Relaxed surfaces of BaNiPdGe2 (I-4m2)

Miller indices refer to the conventional cell with roughly a = 4.3 Å, c = 10.8 Å. A slab's termination, or an adsorbate's site, needn't be the most stable one. Unless it was free, the lattice is the bulk crystal's, which may come from another functional.

A (001) slab with H added as an adsorbate (4 Ba, 8 Ge, 1 H, 4 Ni and 4 Pd atoms), relaxed in r2SCAN with the first 11 atoms held:
21
Lattice="6.1111 0 0 0 6.1111 0 0 0 27.283" pbc="T T F"
Ba 0 0 6.927
Ge 3.056 0 8.355
Ge 0 3.056 8.355
Ni 1.537 1.537 9.501
Pd 4.568 1.543 9.492
Pd 1.543 4.568 9.492
Ni 4.574 4.574 9.501
Ge 0 0 10.57
Ge 3.056 3.056 10.593
Ba 3.056 0 12.392
Ba 0 3.056 12.392
Ge 3.061 3.054 14.216
Ge 0.006 6.109 14.159
Pd 1.54 1.482 15.281
Ni 4.577 1.491 15.266
Ni 1.536 4.607 15.267
Pd 4.566 4.642 15.279
Ge 6.104 3.057 16.287
Ge 3.05 0.001 16.47
Ba 3.054 3.057 17.853
H 6.1 3.061 17.956

A (001) slab with H added as an adsorbate (4 Ba, 8 Ge, 1 H, 4 Ni and 4 Pd atoms), relaxed in r2SCAN with the first 11 atoms held:
21
Lattice="6.1111 0 0 0 6.1111 0 0 0 27.283" pbc="T T F"
Ba 0 0 6.927
Ge 3.056 0 8.355
Ge 0 3.056 8.355
Ni 1.537 1.537 9.501
Pd 4.568 1.543 9.492
Pd 1.543 4.568 9.492
Ni 4.574 4.574 9.501
Ge 0 0 10.57
Ge 3.056 3.056 10.593
Ba 3.056 0 12.392
Ba 0 3.056 12.392
Ge 3.064 3.008 14.187
Ge 0.067 6.044 14.208
Ni 4.658 1.496 15.196
Pd 4.443 4.709 15.225
Pd 1.364 1.658 15.272
Ni 1.608 4.569 15.335
Ge 3.008 0.178 16.379
Ge 5.971 3.164 16.45
H 1.047 4.681 16.761
Ba 2.956 3.181 17.849

A (001) slab with H added as an adsorbate (4 Ba, 8 Ge, 1 H, 4 Ni and 4 Pd atoms), relaxed in r2SCAN with the first 11 atoms held:
21
Lattice="6.1111 0 0 0 6.1111 0 0 0 27.283" pbc="T T F"
Ba 0 0 6.927
Ge 3.056 0 8.355
Ge 0 3.056 8.355
Ni 1.537 1.537 9.501
Pd 4.568 1.543 9.492
Pd 1.543 4.568 9.492
Ni 4.574 4.574 9.501
Ge 0 0 10.57
Ge 3.056 3.056 10.593
Ba 3.056 0 12.392
Ba 0 3.056 12.392
Ge 6.059 0.056 14.168
Ge 2.903 3.063 14.233
Ni 4.646 1.709 15.169
Pd 4.643 4.464 15.186
Ni 1.541 4.738 15.286
Pd 1.651 1.298 15.384
Ge 0.155 3.044 16.326
Ge 3.552 0.101 16.519
H 1.596 5.821 16.453
Ba 3.163 3.18 17.83

A (001) slab with CO added as an adsorbate (4 Ba, 1 C, 8 Ge, 4 Ni, 1 O and 4 Pd atoms), relaxed in r2SCAN with the first 11 atoms held:
22
Lattice="6.1111 0 0 0 6.1111 0 0 0 27.283" pbc="T T F"
Ba 0 0 6.927
Ge 3.056 0 8.355
Ge 0 3.056 8.355
Ni 1.537 1.537 9.501
Pd 4.568 1.543 9.492
Pd 1.543 4.568 9.492
Ni 4.574 4.574 9.501
Ge 0 0 10.57
Ge 3.056 3.056 10.593
Ba 3.056 0 12.392
Ba 0 3.056 12.392
Ge 6.046 0.066 14.241
Ge 2.867 3.245 14.3
Ni 4.478 1.633 15.091
Pd 1.792 1.289 15.234
Pd 4.823 4.32 15.234
Ni 1.386 4.725 15.674
Ge 0.063 2.603 16.378
Ge 3.507 6.048 16.379
C 1.113 4.997 17.357
Ba 3.177 2.933 17.88
O 0.939 5.172 18.509

A (001) slab with CO added as an adsorbate (4 Ba, 1 C, 8 Ge, 4 Ni, 1 O and 4 Pd atoms), relaxed in r2SCAN with the first 11 atoms held:
22
Lattice="6.1111 0 0 0 6.1111 0 0 0 27.283" pbc="T T F"
Ba 0 0 6.927
Ge 3.056 0 8.355
Ge 0 3.056 8.355
Ni 1.537 1.537 9.501
Pd 4.568 1.543 9.492
Pd 1.543 4.568 9.492
Ni 4.574 4.574 9.501
Ge 0 0 10.57
Ge 3.056 3.056 10.593
Ba 3.056 0 12.392
Ba 0 3.056 12.392
Ge 3.071 3.05 14.22
Ge 0.017 6.102 14.195
Pd 1.507 1.541 15.289
Ni 4.558 1.464 15.271
Ni 1.521 4.568 15.275
Pd 4.54 4.666 15.289
Ge 6.051 3.066 16.319
Ge 2.99 0.007 16.44
Ba 3.018 3.062 17.987
C 0.231 3.062 18.735
O 5.372 3.097 19.415

A (001) slab with CO added as an adsorbate (4 Ba, 1 C, 8 Ge, 4 Ni, 1 O and 4 Pd atoms), relaxed in r2SCAN with the first 11 atoms held:
22
Lattice="6.1111 0 0 0 6.1111 0 0 0 27.283" pbc="T T F"
Ba 0 0 6.927
Ge 3.056 0 8.355
Ge 0 3.056 8.355
Ni 1.537 1.537 9.501
Pd 4.568 1.543 9.492
Pd 1.543 4.568 9.492
Ni 4.574 4.574 9.501
Ge 0 0 10.57
Ge 3.056 3.056 10.593
Ba 3.056 0 12.392
Ba 0 3.056 12.392
Ge 3.166 3.166 14.301
Ge 5.979 5.979 14.368
Ni 4.659 1.627 15.195
Ni 1.627 4.659 15.195
Pd 1.518 1.518 15.322
Ge 5.919 3.411 15.965
Ge 3.411 5.919 15.965
Pd 5.736 5.736 17.065
Ba 3.048 3.048 17.767
C 0.532 0.532 18.457
O 1.179 1.179 19.196

A (001) slab (4 Ba, 8 Ge, 4 Ni and 4 Pd atoms), relaxed in r2SCAN with the first 11 atoms held:
20
Lattice="6.1111 0 0 0 6.1111 0 0 0 27.283" pbc="T T F"
Ba 0 0 6.927
Ge 3.056 0 8.355
Ge 0 3.056 8.355
Ni 1.537 1.537 9.501
Pd 4.568 1.543 9.492
Pd 1.543 4.568 9.492
Ni 4.574 4.574 9.501
Ge 0 0 10.57
Ge 3.056 3.056 10.593
Ba 3.056 0 12.392
Ba 0 3.056 12.392
Ge 6.098 0.011 14.177
Ge 3.04 3.06 14.226
Pd 1.526 1.478 15.292
Ni 4.594 1.53 15.275
Ni 1.509 4.615 15.271
Pd 4.624 4.576 15.278
Ge 0.027 3.046 16.416
Ge 3.083 6.092 16.415
Ba 3.076 3.042 17.849
